Relaxed surfaces of MnFe2Co (F-43m)

Miller indices refer to the conventional cell with roughly a = 5.7 Å. A slab's termination, or an adsorbate's site, needn't be the most stable one. Unless it was free, the lattice is the bulk crystal's, which may come from another functional.

A (110) slab (5 Co, 10 Fe and 5 Mn atoms, net moment 54.7 μB), relaxed in r2SCAN:
20
Lattice="4.0776 0 0 0 5.7666 0 0 0 22.4351" pbc="T T F"
Fe 2.039 4.261 6.979
Mn 0 0.025 7.065
Co 2.039 1.474 7.252
Fe 0 2.845 7.308
Fe 0 1.431 9.199
Mn 2.039 2.913 9.19
Co 0 4.344 9.177
Fe 2.039 5.746 9.151
Co 2.039 1.437 11.218
Fe 0 2.917 11.218
Fe 2.039 4.357 11.218
Mn 0 5.761 11.218
Fe 0 1.431 13.237
Mn 2.039 2.913 13.245
Co 0 4.344 13.258
Fe 2.039 5.746 13.284
Fe 0 2.845 15.127
Co 2.039 1.474 15.183
Mn 0 0.025 15.37
Fe 2.039 4.261 15.456

A (100) slab (4 Co, 8 Fe and 4 Mn atoms, net moment 44.1 μB), relaxed in r2SCAN with the first 8 atoms held:
16
Lattice="4.0776 0 0 0 4.0776 0 0 0 24.3715" pbc="T T F"
Co 2.039 0 10.023
Fe 0 2.039 10.023
Mn 0 0 11.465
Fe 2.039 2.039 11.465
Fe 2.039 0 12.907
Co 0 2.039 12.907
Fe 0 0 14.348
Mn 2.039 2.039 14.348
Fe 2.039 0 7.006
Co 0 2.039 7.288
Fe 0 0 8.565
Mn 2.039 2.039 8.571
Co 2.039 0 15.815
Fe 0 2.039 15.82
Fe 2.039 2.039 17.083
Mn 0 0 17.365

A (111) slab (4 Co, 8 Fe and 4 Mn atoms, net moment 44 μB), relaxed in r2SCAN with the first 6 atoms held:
16
Lattice="4.0776 0 0 -2.0388 3.5313 0 0 0 26.765" pbc="T T F"
Fe 2.039 1.177 11.302
Co 0 0 12.134
Mn 0 2.354 12.966
Fe 2.039 1.177 13.799
Fe 0 0 14.631
Co 0 2.354 15.463
Fe 0 0 7.161
Fe 0 2.354 8.113
Co 2.039 1.177 8.669
Mn 0 0 9.645
Fe 0 2.354 10.479
Mn 2.039 1.177 16.263
Fe 0 0 17.251
Fe 0 2.354 18.082
Co 2.039 1.177 18.62
Mn 0 0 19.796

A (331) slab (8 Co, 16 Fe and 8 Mn atoms, net moment 88.3 μB), relaxed in r2SCAN with the first 12 atoms held:
32
Lattice="4.0776 0 0 2.0388 8.8869 0 0 0 24.5328" pbc="T T F"
Co 2.039 7.951 10.447
Mn 4.078 6.548 10.778
Fe 2.039 5.145 11.109
Fe 4.078 3.742 11.44
Co 2.039 2.339 11.77
Mn 4.078 0.935 12.101
Fe 4.078 8.419 12.432
Fe 2.039 7.016 12.762
Co 4.078 5.613 13.093
Mn 2.039 4.21 13.424
Fe 4.078 2.806 13.755
Fe 2.039 1.403 14.085
Fe 2.039 4.439 7.252
Fe 4.078 2.771 7.638
Co 2.039 1.481 7.889
Mn 2.039 8.836 8.035
Fe 4.078 7.298 8.278
Fe 2.039 6.101 8.939
Co 4.078 4.702 9.035
Mn 2.039 3.288 9.471
Fe 4.078 1.842 9.777
Fe 2.039 0.409 10.059
Co 4.078 0.042 14.432
Mn 4.078 7.517 14.734
Fe 2.039 6.044 15.156
Fe 4.078 4.586 15.48
Co 2.039 3.208 15.595
Mn 4.078 2.003 16.254
Fe 2.039 0.5 16.514
Fe 2.039 7.912 16.596
Co 4.078 6.552 16.869
Mn 2.039 4.82 17.404

A (210) slab (16 Co, 32 Fe and 16 Mn atoms, net moment 177.1 μB), relaxed in r2SCAN:
64
Lattice="5.7666 0 0 0 12.8944 0 0 0 24.5955" pbc="T T F"
Fe 1.423 2.386 7.199
Co 4.305 2.194 7.351
Mn 0.067 0.114 7.618
Mn 2.885 6.553 7.709
Fe 2.839 0.262 7.843
Fe 5.752 6.418 7.95
Fe 1.686 10.982 8.228
Fe 4.342 4.477 8.309
Co 1.43 4.537 8.473
Co 4.194 11.127 8.524
Mn 5.739 9.045 8.886
Fe 0 2.61 9.156
Mn 2.873 2.644 9.183
Fe 2.928 8.999 9.161
Fe 4.328 0.616 9.632
Co 1.437 0.677 9.698
Fe 1.44 7.097 9.703
Co 4.32 7.088 9.719
Fe 0.05 11.589 10.259
Fe 2.893 5.175 10.387
Mn 5.743 5.167 10.387
Mn 2.84 11.621 10.382
Co 1.432 9.653 10.966
Fe 4.346 9.686 10.951
Co 4.319 3.238 11.067
Fe 1.426 3.252 11.071
Fe 2.866 1.273 11.646
Mn 5.752 1.267 11.613
Fe 5.756 7.737 11.654
Mn 2.882 7.762 11.686
Co 1.449 5.823 12.317
Fe 4.293 5.82 12.31
Fe 1.409 12.232 12.285
Co 4.332 12.229 12.279
Fe 5.749 3.885 12.949
Fe 2.873 10.315 12.942
Mn 5.765 10.29 12.909
Mn 2.868 3.891 12.982
Co 1.436 1.919 13.528
Fe 4.309 1.906 13.524
Fe 1.462 8.367 13.644
Co 4.316 8.399 13.63
Mn 5.723 6.431 14.213
Fe 0.01 12.877 14.209
Mn 2.86 12.885 14.209
Fe 2.933 6.463 14.336
Co 4.32 4.481 14.897
Co 1.436 10.964 14.877
Fe 4.323 10.956 14.893
Fe 1.445 4.541 14.963
Fe 2.883 2.548 15.439
Mn 5.757 2.514 15.413
Fe 0.045 9.054 15.435
Mn 2.855 9.007 15.71
Co 4.313 0.62 16.122
Co 1.311 6.925 16.071
Fe 1.459 0.68 16.287
Fe 4.569 7.071 16.367
Fe 2.868 11.634 16.646
Fe 5.723 4.896 16.753
Mn 0.002 11.5 16.887
Mn 2.951 5.044 16.977
Co 1.422 2.964 17.244
Fe 4.306 2.771 17.397

A (311) slab (6 Co, 12 Fe and 6 Mn atoms, net moment 66.3 μB), relaxed in r2SCAN with the first 10 atoms held:
24
Lattice="4.0776 0 0 -2.0388 6.7619 0 0 0 24.2774" pbc="T T F"
Co 2.039 4.303 10.183
Fe 2.039 1.844 10.617
Fe 0 6.147 11.052
Mn 0 3.688 11.487
Co 0 1.229 11.921
Fe 2.039 5.532 12.356
Fe 2.039 3.074 12.791
Mn 2.039 0.615 13.225
Co 0 4.918 13.66
Fe 0 2.459 14.095
Fe 0 1.279 7.329
Fe 2.039 5.676 7.512
Mn 2.039 3.104 7.936
Co 2.039 0.58 8.425
Fe 0 4.929 8.927
Fe 0 2.467 9.308
Mn 0 0.002 9.761
Fe 2.039 6.76 14.597
Mn 2.039 4.267 14.899
Co 2.039 1.878 15.395
Fe 0 6.201 15.787
Fe 0 3.837 16.349
Mn 0 1.254 16.8
Co 2.039 5.396 16.878

A (211) slab (9 Co, 18 Fe and 9 Mn atoms, net moment 98.9 μB), relaxed in r2SCAN with the first 12 atoms held:
36
Lattice="4.0776 0 0 0 9.988 0 0 0 23.6968" pbc="T T F"
Mn 2.039 0 10.671
Fe 2.039 2.497 10.671
Fe 2.039 4.994 10.671
Co 2.039 7.491 10.671
Fe 0 1.665 11.848
Co 0 4.162 11.848
Mn 0 6.659 11.848
Fe 0 9.156 11.848
Co 2.039 0.832 13.025
Mn 2.039 3.329 13.025
Fe 2.039 5.826 13.025
Fe 2.039 8.323 13.025
Mn 0 0.235 7.054
Fe 0 2.746 7.081
Fe 0 5.14 7.31
Co 0 7.667 7.334
Fe 2.039 9.113 8.19
Co 2.039 4.122 8.271
Mn 2.039 6.623 8.308
Fe 2.039 1.68 8.351
Co 0 0.839 9.484
Mn 0 3.334 9.49
Fe 0 5.845 9.507
Fe 0 8.346 9.515
Fe 0 4.987 14.215
Co 0 7.475 14.18
Mn 0 9.969 14.177
Fe 0 2.485 14.265
Fe 2.039 1.724 15.386
Co 2.039 4.185 15.435
Mn 2.039 6.674 15.401
Fe 2.039 9.235 15.502
Co 0 0.643 16.377
Fe 0 8.174 16.401
Fe 0 5.674 16.584
Mn 0 3.154 16.698
